Relaxed point defects in C2H5O2N (P31)

Each is one defect in a periodic cell, named by the atoms that it adds and removes. Nearby atoms may have rearranged, and its site needn't be the most stable one. Unless it was free, the lattice is the bulk crystal's, which may come from another functional.

F in place of one O atom (C18FH45N9O17, charge +1), loosely relaxed in r2SCAN+rVV10:
90
Lattice="6.888 0 -5.4576 -3.444 5.9652 -5.4576 3.444 5.9652 5.4576" pbc="T T T"
H 2.432 6.369 -9
H 3.63 7.482 -8.854
O 0.284 5.927 -8.022
O 4.981 6 -7.804
H 2.509 7.406 -7.632
H 3.395 5.041 -7.256
C -0.764 5.901 -7.328
H 1.732 5.341 -7.189
H 4.762 8.974 -7.097
N 2.486 4.666 -6.937
O 4.997 3.252 -6.145
O 2.676 7.383 -5.97
O 6.339 1.474 -5.914
H 2.515 4.57 -5.887
C -0.595 6.051 -5.821
C 6.277 6.143 -5.804
H 5.971 10.599 -5.748
H -0.299 7.084 -5.614
H 6.532 7.177 -5.552
C 5.56 2.368 -5.452
H 4.773 4.817 -5.382
H 0.203 5.403 -5.446
H -2.61 6.366 -5.4
H 4.249 6.425 -5.435
C 2.01 8.322 -5.442
N -1.839 5.74 -5.098
N 5.015 5.8 -5.128
O 1.594 2.691 -4.388
O 5.047 8.629 -4.355
O 2.604 4.684 -4.201
H -1.744 5.823 -4.052
H 5.101 5.859 -4.082
O 6.022 10.633 -4.139
C 5.262 2.361 -3.957
C 1.879 8.346 -3.927
H 4.213 2.079 -3.824
C 2.103 3.626 -3.717
H 0.872 8.003 -3.671
H 7.761 8.04 -3.684
C 5.542 9.553 -3.664
H 2.679 6.458 -3.611
H 5.399 3.352 -3.513
H 3.799 7.727 -3.54
H 2.021 9.355 -3.527
N 2.831 7.429 -3.277
N 6.077 1.377 -3.228
O 7.264 5.885 -2.52
O 0.331 6.024 -2.528
O 5.024 5.85 -2.359
C 2.171 3.444 -2.211
H 2.73 7.447 -2.233
C 5.62 9.361 -2.159
H 2.953 2.715 -1.978
C -1.191 9.413 -2.005
H 3.442 5.071 -1.875
C 6.186 5.925 -1.864
C -0.736 6.028 -1.859
H 6.418 8.647 -1.939
H 1.22 3.082 -1.808
H 1.762 5.415 -1.801
H -0.372 8.714 -1.782
H 4.686 8.962 -1.753
N 2.514 4.722 -1.558
H 8.65 5.397 -1.643
N 9.412 4.732 -1.356
O 1.465 9.176 -0.68
O 4.824 3.247 -0.619
H 2.554 4.62 -0.54
O 2.695 7.31 -0.462
C 6.301 6.132 -0.358
H 6.537 7.185 -0.175
H 0.184 5.499 0.038
H 4.277 6.449 0.025
C 2.043 8.289 0.006
H 4.79 4.828 0.086
H 7.098 5.522 0.076
H 1.348 10.718 0.118
N 5.038 5.815 0.333
F 1.758 2.56 1.301
O 2.572 4.618 1.355
H 5.129 5.885 1.376
C 1.878 8.386 1.517
H 2.725 6.556 1.934
H 3.819 7.83 1.905
H 1.99 9.412 1.876
C 2.22 3.658 1.986
N 2.858 7.531 2.212
O 4.942 5.83 3.128
H 2.789 7.587 3.258
H 3.45 5.109 3.798

F in place of one O atom (C18FH45N9O17, charge -1), loosely relaxed in r2SCAN+rVV10:
90
Lattice="6.888 0 -5.4576 -3.444 5.9652 -5.4576 3.444 5.9652 5.4576" pbc="T T T"
H 2.702 6.387 -8.99
O 0.31 5.861 -7.934
O 5.082 5.728 -7.774
H 2.774 7.365 -7.6
H 3.448 5.006 -7.195
H 1.785 5.335 -7.152
C -0.733 5.923 -7.228
H 4.656 9.014 -7.14
N 2.525 4.641 -6.899
O 4.934 3.186 -6.059
F 3.088 7.125 -6.072
O 6.204 1.348 -5.913
H 2.538 4.557 -5.852
H 5.945 10.578 -5.852
C 6.319 6.132 -5.761
C -0.545 6.081 -5.728
H 2.874 9.472 -5.61
H 4.264 6.366 -5.48
H -0.232 7.111 -5.534
H 6.534 7.181 -5.541
C 5.509 2.276 -5.405
C 1.886 9.045 -5.391
H 4.848 4.773 -5.323
H 0.226 5.409 -5.341
H -2.556 6.459 -5.344
N 5.062 5.767 -5.099
N -1.814 5.807 -5.032
O 1.408 2.904 -4.371
O 5.042 8.668 -4.336
O 2.595 4.79 -4.13
H 5.113 5.865 -4.055
O 6.104 10.624 -4.11
H -1.724 5.85 -3.984
C 5.302 2.284 -3.89
C 1.649 8.657 -3.941
H 2.486 6.742 -3.797
H 0.664 8.208 -3.823
H 4.29 1.927 -3.676
C 1.984 3.78 -3.675
H 7.733 7.942 -3.742
H 3.624 7.977 -3.712
C 5.576 9.571 -3.642
H 7.22 1.724 -3.483
H 5.393 3.297 -3.489
N 2.656 7.689 -3.423
H 1.714 9.561 -3.328
N 6.264 1.4 -3.207
O 7.228 6.035 -2.514
O 0.385 6.172 -2.477
H 2.605 7.634 -2.375
O 5.004 5.843 -2.337
C 1.989 3.569 -2.168
C -1.309 9.415 -2.111
C 5.646 9.352 -2.138
H 2.601 2.698 -1.932
H 6.434 8.623 -1.929
H -0.511 8.695 -1.909
H 0.976 3.37 -1.805
H 3.491 4.988 -1.761
C -0.67 5.987 -1.816
C 6.161 5.977 -1.832
H 8.626 5.418 -1.701
H 1.905 5.541 -1.654
H 4.707 8.954 -1.744
N 2.529 4.737 -1.451
N 9.361 4.716 -1.438
O 4.475 2.915 -0.79
O 2.66 7.4 -0.586
O 1.425 9.274 -0.645
H 2.553 4.594 -0.413
C 6.278 6.136 -0.325
H 6.513 7.204 -0.164
H 7.155 5.583 0.035
H 4.293 6.211 0.041
C 2.012 8.333 -0.04
H 0.256 5.534 0.099
H 1.339 10.802 0.164
N 5.1 5.683 0.372
O 1.524 2.674 1.189
O 2.472 4.698 1.332
H 5.186 5.842 1.378
C 1.847 8.308 1.479
C 2.023 3.633 1.84
H 2.691 6.43 1.825
H 3.776 7.745 1.847
H 1.951 9.311 1.903
N 2.822 7.414 2.132
H 2.744 7.446 3.175
O 4.967 5.93 3.258
H 3.402 5.07 3.718

F in place of one O atom (C18FH45N9O17, charge -3), loosely relaxed in r2SCAN+rVV10:
90
Lattice="6.888 0 -5.4576 -3.444 5.9652 -5.4576 3.444 5.9652 5.4576" pbc="T T T"
H 2.517 6.447 -9.076
O 4.963 5.705 -7.855
O 0.148 5.935 -7.908
H 2.691 7.517 -7.833
H 3.301 5.046 -7.287
H 1.651 5.446 -7.245
C -0.89 6.08 -7.212
N 2.366 4.74 -6.956
H 5.462 8.497 -6.945
O 4.651 3.121 -6.203
H 2.385 4.699 -5.897
C 6.309 5.8 -5.866
O 2.944 7.284 -5.93
H 6.023 10.444 -5.783
C -0.696 6.4 -5.739
H -0.029 7.261 -5.637
C 5.227 2.2 -5.547
H -2.72 6.112 -5.47
H 4.299 6.331 -5.455
H 6.785 6.714 -5.513
H 4.676 4.661 -5.43
C 2.35 8.274 -5.361
H -0.208 5.554 -5.25
N 5.02 5.618 -5.174
N -1.976 6.684 -5.068
O 1.511 2.728 -4.323
O 2.518 4.722 -4.233
O 5.401 8.303 -4.175
H 5.132 5.677 -4.134
H -1.955 6.451 -4.054
O 5.999 10.458 -4.138
C 5.213 2.316 -4.039
H -0.785 8.396 -3.963
C 2.225 8.407 -4.005
H 4.168 2.093 -3.76
H 5.402 3.353 -3.751
H 7.733 8.07 -3.8
C 2.099 3.651 -3.69
C 5.608 9.391 -3.591
H 8.056 3.294 -3.535
H 2.613 6.42 -3.511
H 1.784 9.235 -3.473
N 6.172 1.452 -3.394
H -1.418 3.372 -3.441
H 3.922 7.436 -3.348
N 2.896 7.376 -3.218
O 7.303 5.708 -2.554
O 0.284 6.068 -2.588
O 5.079 5.833 -2.393
C 2.343 3.433 -2.209
H 2.71 7.453 -2.188
H 3.193 2.747 -2.122
C 5.43 9.408 -2.079
C -0.76 9.185 -2.017
C 6.239 5.828 -1.886
C -0.757 5.859 -1.919
H 0.269 8.844 -1.908
H 1.474 2.922 -1.79
H 4.39 9.199 -1.812
H 3.49 5.032 -1.686
H 8.627 5.062 -1.712
H 1.876 5.285 -1.551
H 6.063 8.637 -1.642
N 2.615 4.599 -1.383
O 5.241 3.228 -0.734
O 9.106 7.095 -0.611
O 2.653 7.364 -0.47
O 1.962 9.5 -0.545
C 6.327 6.031 -0.379
H 5.054 4.146 -0.222
H 0.057 4.939 -0.167
H 6.499 7.1 -0.202
F 0.608 3.027 -0.102
H 7.189 5.504 0.035
H 4.317 6.13 -0.002
C 2.218 8.434 0.054
H 1.094 1.76 0.222
N 5.118 5.564 0.284
H 2.643 4.431 0.382
H 5.197 5.654 1.302
O 2.776 4.493 1.384
C 1.89 8.367 1.537
H 2.586 6.418 1.826
C 2.253 3.316 1.996
H 3.724 7.623 2.065
N 2.73 7.365 2.22
O 4.819 5.995 3.258
H 2.509 7.316 3.266
H 3.422 5.113 3.805
N 2.594 4.549 4.08

F in place of one O atom (C18FH45N9O17, charge -2, atomic moments summing to 0.6 μB), loosely relaxed in r2SCAN+rVV10:
90
Lattice="6.888 0 -5.4576 -3.444 5.9652 -5.4576 3.444 5.9652 5.4576" pbc="T T T"
H 2.695 6.358 -8.935
O 5.21 5.539 -7.787
H 2.727 7.4 -7.582
C 5.521 9.402 -7.552
C -0.805 5.747 -7.25
H 3.42 5.083 -7.146
H 1.736 5.34 -7.13
H 4.608 8.989 -7.109
N 2.509 4.692 -6.851
F 3.508 7.116 -6.166
O 4.901 3.11 -6.057
O 6.211 1.307 -5.883
H 2.534 4.626 -5.796
C -0.547 5.826 -5.76
C 6.448 6.023 -5.785
H 5.922 10.525 -5.818
H -0.019 6.781 -5.612
H 6.677 7.069 -5.566
H 4.415 6.329 -5.518
C 5.486 2.218 -5.39
H 0.089 5.009 -5.413
H 4.951 4.698 -5.323
H -2.469 6.516 -5.329
N 5.202 5.68 -5.103
N -1.814 5.78 -5.017
O 5.212 8.597 -4.264
O 1.328 3.04 -4.243
C 1.593 8.765 -4.157
O 2.7 4.796 -4.118
H 5.248 5.798 -4.065
O 6.087 10.649 -4.053
H -1.674 5.821 -3.974
C 5.245 2.22 -3.883
H 2.422 6.779 -3.939
H 3.576 7.981 -3.878
H 0.632 8.354 -3.838
H 4.247 1.824 -3.675
H 7.683 7.95 -3.691
C 2.049 3.846 -3.587
N 2.613 7.725 -3.584
C 5.632 9.56 -3.582
H 1.809 9.685 -3.607
H 7.177 1.733 -3.462
H 5.283 3.236 -3.48
N 6.23 1.385 -3.18
O 0.472 6.164 -2.505
H 2.554 7.699 -2.549
O 3.638 11.535 -2.544
O 5.061 5.832 -2.36
O 7.272 6.103 -2.429
C 2.18 3.622 -2.097
C 5.674 9.379 -2.07
H 2.932 2.836 -1.894
H -0.57 8.673 -1.93
C -0.561 5.889 -1.841
C 6.177 6.025 -1.795
H 6.469 8.675 -1.821
H 1.232 3.307 -1.653
H 3.627 5.123 -1.699
H 4.726 8.975 -1.704
H 8.603 5.406 -1.638
H 2.021 5.613 -1.623
N 9.325 4.683 -1.399
N 2.665 4.832 -1.406
O 4.463 2.198 -0.994
O 2.645 7.538 -0.573
O 1.227 9.275 -0.565
H 5.835 3.692 -0.531
H 2.688 4.704 -0.369
C 6.226 6.234 -0.293
C 5.071 3.006 -0.153
H 6.656 7.242 -0.158
C 1.922 8.39 0.004
H 0.391 5.417 0.05
H 6.963 5.543 0.137
H 4.303 6.772 0.068
H 1.192 10.824 0.232
N 4.954 6.036 0.331
O 1.427 2.73 1.193
H 5.042 6.006 1.348
O 2.389 4.741 1.381
C 1.788 8.336 1.525
H 2.685 6.473 1.847
C 1.938 3.669 1.866
H 3.732 7.832 1.914
H 1.879 9.335 1.96
N 2.786 7.457 2.167
H 2.696 7.462 3.21
O 4.889 5.904 3.268
H 3.367 5.033 3.75

F in place of one O atom (C18FH45N9O17, atomic moments summing to 0.6 μB), loosely relaxed in r2SCAN+rVV10:
90
Lattice="6.888 0 -5.4576 -3.444 5.9652 -5.4576 3.444 5.9652 5.4576" pbc="T T T"
H 2.582 6.417 -9.024
O 0.334 5.958 -7.981
O 4.989 5.915 -7.78
H 2.654 7.439 -7.662
C -0.727 5.934 -7.302
H 3.43 5.037 -7.222
H 1.77 5.355 -7.162
H 4.727 8.95 -7.092
N 2.514 4.667 -6.91
O 5.016 3.273 -6.136
O 2.714 7.327 -5.966
O 6.276 1.429 -5.947
H 2.537 4.561 -5.864
C -0.575 6.062 -5.793
C 6.295 6.164 -5.792
H 5.922 10.566 -5.849
H -0.28 7.089 -5.561
H 6.524 7.213 -5.591
C 5.578 2.371 -5.462
C 2.062 8.303 -5.48
H 0.208 5.397 -5.413
H -2.597 6.389 -5.412
H 4.267 6.426 -5.406
H 4.812 4.828 -5.336
N -1.838 5.756 -5.099
N 5.044 5.816 -5.094
O 1.586 2.673 -4.323
O 5.019 8.648 -4.321
O 2.623 4.654 -4.141
H -1.754 5.828 -4.053
O 6.038 10.639 -4.13
C 5.337 2.386 -3.959
H 5.132 5.894 -4.049
C 1.864 8.344 -3.972
H 4.299 2.1 -3.767
H 7.749 8.02 -3.753
C 2.107 3.604 -3.653
H 0.839 8.036 -3.748
H 2.647 6.45 -3.597
H 2.004 9.353 -3.576
C 5.543 9.574 -3.649
H 7.19 1.634 -3.467
H 5.502 3.385 -3.543
H 3.765 7.717 -3.535
N 6.209 1.428 -3.256
N 2.793 7.428 -3.287
O 0.336 5.97 -2.516
O 7.221 6.175 -2.456
O 5 5.903 -2.323
H 2.692 7.463 -2.241
C 2.176 3.417 -2.143
C -1.317 9.419 -2.138
C 5.639 9.37 -2.143
H -0.449 8.761 -2.046
H 2.959 2.688 -1.917
H 6.44 8.654 -1.94
H 1.228 3.035 -1.752
H 3.429 5.037 -1.774
C -0.726 5.98 -1.84
C 6.149 6.052 -1.808
H 1.77 5.375 -1.718
H 8.599 5.421 -1.679
H 4.71 8.967 -1.733
N 2.507 4.68 -1.462
N 9.333 4.715 -1.436
O 4.959 3.246 -0.7
O 1.523 9.217 -0.693
O 2.748 7.347 -0.517
H 2.522 4.58 -0.413
C 6.259 6.149 -0.296
H 6.487 7.188 -0.042
C 2.084 8.308 -0.024
H 4.772 4.792 0.106
H 7.065 5.519 0.091
H 0.216 5.553 0.075
H 4.227 6.393 0.057
H 1.348 10.738 0.105
N 5 5.777 0.368
F 1.803 2.48 1.173
O 2.556 4.655 1.272
H 5.076 5.837 1.414
C 1.882 8.339 1.483
H 2.638 6.437 1.845
C 1.829 3.794 1.876
H 3.779 7.696 1.907
H 2.025 9.344 1.89
N 2.806 7.412 2.161
O 4.986 5.877 3.141
H 2.716 7.456 3.204
H 3.364 5.073 3.707

F in place of one O atom (C18FH45N9O17, charge +1), loosely relaxed in HSE06:
90
Lattice="6.888 0 -5.4576 -3.444 5.9652 -5.4576 3.444 5.9652 5.4576" pbc="T T T"
H 2.441 6.37 -8.998
H 3.652 7.469 -8.866
O 0.28 5.936 -7.988
O 4.986 5.96 -7.837
H 2.539 7.414 -7.649
H 3.377 5.068 -7.25
C -0.777 5.904 -7.323
H 1.709 5.347 -7.191
H 4.798 8.982 -7.087
N 2.473 4.685 -6.938
O 4.999 3.243 -6.128
O 2.737 7.434 -5.978
O 6.37 1.497 -5.916
H 2.491 4.588 -5.892
C -0.631 6.067 -5.822
C 6.23 6.142 -5.813
H 5.953 10.631 -5.763
H -0.364 7.104 -5.619
H 6.466 7.178 -5.57
C 5.582 2.371 -5.453
H 4.206 6.398 -5.454
H 4.76 4.795 -5.407
H 0.172 5.44 -5.432
H -2.647 6.349 -5.422
C 2.038 8.327 -5.432
N 4.979 5.781 -5.153
N -1.87 5.73 -5.126
O 1.64 2.651 -4.345
O 5.094 8.603 -4.315
O 2.552 4.686 -4.194
H -1.78 5.806 -4.084
H 5.062 5.835 -4.111
O 5.989 10.641 -4.148
C 5.29 2.351 -3.962
C 1.922 8.343 -3.92
H 4.245 2.072 -3.826
C 2.11 3.616 -3.7
H 0.914 8.018 -3.661
H 7.792 8.057 -3.686
C 5.553 9.558 -3.656
H -1.405 3.436 -3.576
H 2.687 6.46 -3.581
H 5.429 3.339 -3.516
H 3.827 7.705 -3.533
H 2.069 9.349 -3.528
N 2.856 7.43 -3.268
N 6.101 1.373 -3.238
O 7.25 5.896 -2.497
O 0.322 6.02 -2.501
O 5.024 5.806 -2.382
C 2.195 3.446 -2.196
H 2.762 7.465 -2.227
C 5.644 9.381 -2.152
H 2.997 2.746 -1.956
C -1.171 9.439 -2.003
H 3.415 5.082 -1.855
C 6.166 5.914 -1.865
C -0.753 6.013 -1.86
H 6.459 8.694 -1.924
H 1.262 3.047 -1.796
H 1.733 5.402 -1.791
H -0.342 8.759 -1.781
H 4.723 8.957 -1.754
H 8.622 5.401 -1.658
N 2.494 4.722 -1.546
N 9.4 4.758 -1.366
O 1.477 9.171 -0.661
O 4.816 3.23 -0.585
H 2.525 4.62 -0.529
O 2.75 7.35 -0.466
C 6.258 6.129 -0.367
H 6.475 7.181 -0.183
H 0.138 5.514 0.039
H 4.236 6.416 0.007
C 2.076 8.3 0.012
H 4.779 4.801 0.064
H 7.056 5.53 0.07
H 1.341 10.707 0.086
N 5.006 5.792 0.308
F 1.783 2.572 1.338
H 5.097 5.861 1.347
O 2.542 4.617 1.355
C 1.914 8.382 1.52
H 2.718 6.549 1.945
H 3.836 7.804 1.905
C 2.221 3.666 1.99
N 2.872 7.522 2.211
O 4.952 5.795 3.103
H 2.808 7.586 3.253
H 3.431 5.147 3.793

F in place of one O atom (C18FH45N9O17, atomic moments summing to 0.6 μB), loosely relaxed in HSE06:
90
Lattice="6.888 0 -5.4576 -3.444 5.9652 -5.4576 3.444 5.9652 5.4576" pbc="T T T"
H 2.587 6.422 -9.016
H 3.771 7.581 -8.937
O 0.333 5.984 -7.94
O 4.985 5.886 -7.804
H 2.692 7.453 -7.673
C -0.74 5.935 -7.296
H 3.406 5.072 -7.212
H 1.74 5.368 -7.16
H 4.787 8.917 -7.092
N 2.494 4.693 -6.907
O 5.021 3.259 -6.116
O 6.307 1.452 -5.954
O 2.773 7.365 -5.97
H 2.509 4.585 -5.865
H 5.915 10.571 -5.863
C -0.623 6.062 -5.79
C 6.247 6.163 -5.801
H -0.354 7.089 -5.552
H 6.455 7.213 -5.601
C 5.597 2.366 -5.457
C 2.099 8.309 -5.473
H 4.798 4.807 -5.358
H 0.16 5.415 -5.394
H -2.646 6.358 -5.432
H 4.222 6.399 -5.42
N -1.881 5.733 -5.121
N 5.007 5.799 -5.115
O 1.625 2.642 -4.279
O 5.055 8.628 -4.281
O 2.576 4.656 -4.14
H -1.805 5.799 -4.079
H 5.096 5.875 -4.073
O 5.999 10.645 -4.136
C 5.381 2.392 -3.96
C 1.907 8.348 -3.972
H 4.344 2.128 -3.756
H 0.879 8.066 -3.751
H 7.782 8.05 -3.75
H 5.566 3.386 -3.554
C 2.115 3.596 -3.633
H 2.64 6.449 -3.575
H 2.065 9.351 -3.579
C 5.55 9.578 -3.633
H 3.785 7.689 -3.528
N 6.234 1.429 -3.261
N 2.809 7.425 -3.282
O 0.323 5.982 -2.487
O 7.218 6.181 -2.425
O 5.012 5.869 -2.349
H 2.714 7.477 -2.24
C 2.196 3.43 -2.131
C -1.277 9.42 -2.14
C 5.655 9.395 -2.133
H -0.383 8.795 -2.048
H 2.999 2.733 -1.894
H 6.47 8.704 -1.919
H 3.404 5.066 -1.77
C -0.749 5.978 -1.841
C 6.138 6.041 -1.811
H 1.264 3.02 -1.742
H 1.738 5.376 -1.724
H 8.588 5.404 -1.69
H 4.737 8.969 -1.73
N 2.488 4.699 -1.463
N 9.337 4.718 -1.445
O 4.97 3.234 -0.678
O 1.525 9.201 -0.67
O 2.791 7.381 -0.52
H 2.493 4.606 -0.416
C 6.218 6.144 -0.308
H 6.432 7.182 -0.055
H 4.187 6.366 0.035
C 2.108 8.31 -0.015
H 4.761 4.77 0.073
H 7.021 5.523 0.087
H 0.172 5.569 0.072
H 1.33 10.714 0.077
N 4.966 5.757 0.341
F 1.83 2.489 1.186
O 2.51 4.665 1.258
H 5.037 5.811 1.383
C 1.92 8.339 1.484
C 1.846 3.776 1.885
H 2.624 6.429 1.861
H 3.793 7.659 1.913
H 2.084 9.34 1.885
N 2.815 7.402 2.164
O 4.993 5.841 3.121
H 2.727 7.459 3.203
H 3.362 5.088 3.703

F in place of one O atom (C18FH45N9O17, charge -1), loosely relaxed in HSE06:
90
Lattice="6.888 0 -5.4576 -3.444 5.9652 -5.4576 3.444 5.9652 5.4576" pbc="T T T"
H 4.198 7.642 -9.109
H 2.91 6.464 -9.049
O 0.354 5.969 -7.963
O 5.004 5.539 -7.798
H 3.075 7.475 -7.75
C -0.713 5.848 -7.322
H 3.446 5.034 -7.21
H 1.783 5.398 -7.177
N 2.508 4.7 -6.908
O 6.358 1.478 -6.005
O 4.931 3.192 -6.014
H 2.52 4.599 -5.872
O 2.773 7.345 -5.946
H 5.887 10.517 -5.931
C -0.603 5.835 -5.814
C 6.243 6.097 -5.829
H 6.469 7.158 -5.718
H 0.115 5.088 -5.48
H -2.575 6.288 -5.461
H -0.272 6.807 -5.456
C 2.098 8.296 -5.472
C 5.648 2.351 -5.426
H 4.219 6.394 -5.413
H 4.773 4.795 -5.297
N -1.888 5.572 -5.176
N 5.004 5.793 -5.109
O 1.699 2.662 -4.214
O 4.951 8.621 -4.232
O 6.009 10.583 -4.153
O 2.649 4.662 -4.074
H -1.8 5.628 -4.14
H 5.121 5.908 -4.077
F -1.394 7.81 -4.057
C 1.791 8.282 -3.987
C 5.629 2.386 -3.918
H 0.752 7.971 -3.829
H -1.343 3.455 -3.655
H 7.816 8.107 -3.702
H 4.625 2.132 -3.575
H 5.88 3.396 -3.604
C 2.196 3.608 -3.56
H 2.578 6.403 -3.572
H 1.893 9.281 -3.566
C 5.513 9.557 -3.621
H 3.684 7.677 -3.522
N 6.588 1.462 -3.324
N 2.712 7.386 -3.284
O 0.327 5.72 -2.484
O 7.2 6.471 -2.383
C 8.439 3.853 -2.272
O 5.028 5.932 -2.32
H 2.62 7.445 -2.247
H -1.409 8.844 -2.25
C 2.302 3.431 -2.054
C 5.635 9.4 -2.114
H 6.444 8.701 -1.905
H 3.139 2.768 -1.844
H 7.458 3.775 -1.804
C -0.749 5.759 -1.845
C 6.141 6.188 -1.782
H 3.429 5.121 -1.699
H 1.741 5.335 -1.684
H 4.717 8.989 -1.699
H 1.4 2.977 -1.645
N 9.242 4.805 -1.479
H 8.753 5.71 -1.526
N 2.532 4.714 -1.389
O 5.066 3.272 -0.686
O 1.306 9.031 -0.712
O 2.838 7.426 -0.523
H 2.521 4.674 -0.333
C 6.225 6.207 -0.27
H 6.446 7.226 0.048
C 2.047 8.279 -0.034
H 1.227 10.594 -0.002
H 4.813 4.781 0.059
H 0.143 5.501 0.101
H 7.033 5.564 0.076
H 4.195 6.368 0.061
N 4.984 5.768 0.357
O 2.498 4.872 1.33
H 5.046 5.796 1.406
C 1.938 8.395 1.472
C 1.444 4.254 1.694
H 2.735 6.537 1.897
H 3.854 7.813 1.911
N 2.881 7.526 2.169
O 5.024 5.766 3.086
H 2.788 7.588 3.213
H 3.291 4.931 3.571

F in place of one O atom (C18FH45N9O17, charge -2, atomic moments summing to 0.6 μB), loosely relaxed in HSE06:
90
Lattice="6.888 0 -5.4576 -3.444 5.9652 -5.4576 3.444 5.9652 5.4576" pbc="T T T"
H 2.528 6.392 -9.096
O 5.026 5.685 -7.874
O 0.161 5.839 -7.923
H 2.695 7.449 -7.848
H 3.343 5.031 -7.3
C -0.887 6.02 -7.272
H 1.689 5.411 -7.243
N 2.417 4.725 -6.958
H 5.406 8.518 -6.978
O 4.654 3.113 -6.163
H 2.438 4.688 -5.907
C 6.361 5.818 -5.89
O 2.939 7.284 -5.879
C -0.741 6.375 -5.807
H 6.029 10.418 -5.794
H -0.106 7.26 -5.742
C 5.215 2.172 -5.533
H 4.789 4.584 -5.475
H -2.755 6.076 -5.51
H 4.368 6.237 -5.453
H 6.795 6.744 -5.52
C 2.302 8.243 -5.368
H -0.223 5.563 -5.299
N 5.101 5.555 -5.192
N -2.007 6.657 -5.144
O 1.592 2.722 -4.298
O 2.498 4.756 -4.223
H 5.211 5.599 -4.16
H -1.968 6.458 -4.131
O 5.249 8.308 -4.146
O 6.019 10.403 -4.148
C 5.225 2.266 -4.03
H -0.802 8.413 -3.975
H 7.764 8.102 -3.889
C 2.208 8.276 -3.91
H 4.183 2.064 -3.742
H 5.438 3.295 -3.742
C 2.134 3.67 -3.677
H 8.057 3.313 -3.566
C 5.58 9.377 -3.576
H -1.406 3.405 -3.524
H 2.683 6.313 -3.511
N 6.173 1.392 -3.401
H 3.948 7.431 -3.404
H 1.724 9.063 -3.353
N 2.927 7.288 -3.191
O 0.304 6.212 -2.59
O 7.262 5.658 -2.467
O 5.053 5.817 -2.369
C 2.382 3.464 -2.2
H 3.256 2.817 -2.102
H 2.804 7.356 -2.148
C 5.494 9.392 -2.066
C -0.793 9.192 -2.029
C -0.721 5.908 -1.937
H 0.214 8.814 -1.888
H 1.535 2.919 -1.794
C 6.193 5.816 -1.841
H 3.454 5.095 -1.683
H 8.606 5.051 -1.678
H 6.192 8.658 -1.675
H 4.488 9.135 -1.733
H 1.835 5.298 -1.572
N 2.592 4.643 -1.389
O 9.059 7.081 -0.627
O 1.982 9.421 -0.645
O 5.167 3.197 -0.55
O 2.828 7.367 -0.465
C 6.261 6.083 -0.343
H 0.149 4.988 -0.22
H 6.444 7.143 -0.179
F 0.616 2.98 -0.143
H 4.221 6.327 -0.004
C 2.292 8.413 0.011
H 1.06 1.747 0.14
H 4.806 4.729 0.096
H 7.07 5.528 0.124
N 5.004 5.731 0.318
H 2.603 4.453 0.378
O 2.777 4.499 1.369
H 5.061 5.826 1.353
C 1.924 8.387 1.482
H 2.584 6.457 1.858
C 2.251 3.334 1.979
H 3.717 7.655 2.115
N 2.72 7.411 2.226
O 4.841 5.953 3.152
H 2.462 7.373 3.263
H 3.396 5.102 3.783
N 2.58 4.538 4.076

F in place of one O atom (C18FH45N9O17, charge -3), loosely relaxed in HSE06:
90
Lattice="6.888 0 -5.4576 -3.444 5.9652 -5.4576 3.444 5.9652 5.4576" pbc="T T T"
H 2.509 6.389 -9.096
O 4.965 5.647 -7.859
O 0.153 5.931 -7.872
H 2.691 7.453 -7.855
H 3.308 5.035 -7.292
H 1.658 5.431 -7.24
C -0.889 6.084 -7.197
N 2.376 4.729 -6.963
H 5.514 8.511 -6.944
O 4.632 3.103 -6.174
H 2.395 4.686 -5.91
C 6.28 5.791 -5.865
O 2.986 7.284 -5.941
H 6.02 10.435 -5.78
C -0.705 6.432 -5.733
H -0.068 7.313 -5.65
C 5.207 2.173 -5.545
H -2.706 6.098 -5.453
H 6.753 6.704 -5.515
H 4.675 4.637 -5.428
H 4.284 6.3 -5.448
C 2.385 8.26 -5.376
H -0.191 5.608 -5.242
N 5.01 5.594 -5.172
N -1.976 6.691 -5.066
O 1.514 2.731 -4.28
O 2.481 4.739 -4.239
O 5.97 10.434 -4.15
H 5.125 5.647 -4.136
H -1.948 6.469 -4.058
O 5.4 8.283 -4.149
C 5.206 2.257 -4.04
C 2.254 8.399 -4.026
H -0.756 8.424 -3.95
H 4.163 2.047 -3.759
H 5.409 3.286 -3.751
H 7.734 8.073 -3.815
C 2.094 3.67 -3.683
C 5.604 9.376 -3.586
H 8.076 3.287 -3.523
H 2.596 6.434 -3.495
H 1.801 9.231 -3.522
N 6.154 1.39 -3.411
H -1.44 3.374 -3.434
H 3.918 7.419 -3.341
N 2.895 7.384 -3.219
O 0.25 6.114 -2.566
O 7.289 5.661 -2.536
O 5.081 5.812 -2.405
C 2.372 3.468 -2.207
H 2.708 7.487 -2.196
H 3.247 2.821 -2.127
C 5.453 9.402 -2.079
C -0.735 9.213 -2.017
C 6.227 5.806 -1.885
C -0.779 5.852 -1.911
H 0.291 8.88 -1.919
H 1.536 2.918 -1.784
H 4.424 9.173 -1.796
H 3.451 5.105 -1.679
H 8.622 5.051 -1.695
H 6.111 8.651 -1.654
H 1.829 5.295 -1.553
N 2.591 4.641 -1.393
O 5.27 3.202 -0.747
O 9.095 7.097 -0.634
O 2.667 7.424 -0.483
O 1.965 9.55 -0.516
C 6.307 6.046 -0.389
H 5.064 4.088 -0.246
H 0.038 4.94 -0.176
H 6.458 7.118 -0.233
F 0.623 3.012 -0.11
H 7.18 5.542 0.019
H 4.32 6.133 0.014
C 2.216 8.474 0.058
H 1.082 1.763 0.216
N 5.121 5.567 0.283
H 2.625 4.455 0.403
H 5.215 5.649 1.294
O 2.758 4.51 1.394
C 1.888 8.373 1.539
H 2.567 6.431 1.827
C 2.271 3.33 2.005
H 3.714 7.623 2.05
N 2.723 7.377 2.208
H 2.506 7.333 3.249
O 4.831 5.992 3.267
H 3.413 5.132 3.822
N 2.596 4.555 4.089
